Relaxed crystal structures

Ta3Co5B2 (P4/mbm), relaxed in PBE:
{"group": "P4/mbm", "cell": {"a": 8.415, "c": 3.241}, "sites": [["Ta", "2a", 0, 0, 0], ["Ta", "4g", 0.1744, 0.6744, 0], ["Co", "2c", 0, 0.5, 0.5], ["Co", "8j", 0.0698, 0.2204, 0.5], ["B", "4g", 0.6189, 0.1189, 0]]}

Ta4Co3B2 (Cmmm), relaxed in PBE:
{"group": "Cmmm", "cell": {"a": 7.474, "b": 8.832, "c": 3.446}, "sites": [["Ta", "4g", 0.1967, 0, 0], ["Ta", "4i", 0, 0.2867, 0], ["Co", "4f", 0.25, 0.25, 0.5], ["Co", "2c", 0.5, 0, 0.5], ["B", "4j", 0, 0.1008, 0.5]]}

W4Co4B3 (Pm), relaxed in PBE:
{"group": "Pm", "cell": {"a": 5.732, "b": 3.181, "c": 6.657, "beta": 90.35}, "sites": [["W", "1a", 0.027, 0, 0.675], ["W", "1b", 0.4868, 0.5, 0.1699], ["W", "1b", 0.9719, 0.5, 0.3182], ["W", "1a", 0.531, 0, 0.8208], ["Co", "1a", 0.1521, 0, 0.0577], ["Co", "1b", 0.3549, 0.5, 0.5542], ["Co", "1b", 0.8587, 0.5, 0.9429], ["Co", "1a", 0.6438, 0, 0.4401], ["B", "1b", 0.732, 0.5, 0.6202], ["B", "1b", 0.2379, 0.5, 0.8675], ["B", "1a", 0.2728, 0, 0.3646]]}

Ta5Co3B (P63/mcm), relaxed in PBE:
{"group": "P6_3/mcm", "cell": {"a": 7.616, "c": 5.11}, "sites": [["Ta", "4d", "1/3", "2/3", 0], ["Ta", "6g", 0.248, 0, 0.25], ["Co", "6g", 0.5853, 0, 0.25], ["B", "2b", 0, 0, 0]]}

Ta3W2Co3B (P63/mcm), relaxed in PBE:
{"group": "P6_3/mcm", "cell": {"a": 7.567, "c": 5.004}, "sites": [["W", "4d", "1/3", "2/3", 0], ["Ta", "6g", 0.2498, 0, 0.25], ["Co", "6g", 0.5828, 0, 0.25], ["B", "2b", 0, 0, 0]]}

Hf3W2Co3B (P63/mcm), relaxed in PBE:
{"group": "P6_3/mcm", "cell": {"a": 7.807, "c": 5.066}, "sites": [["W", "4d", "1/3", "2/3", 0], ["Hf", "6g", 0.2564, 0, 0.25], ["Co", "6g", 0.5786, 0, 0.25], ["B", "2b", 0, 0, 0]]}
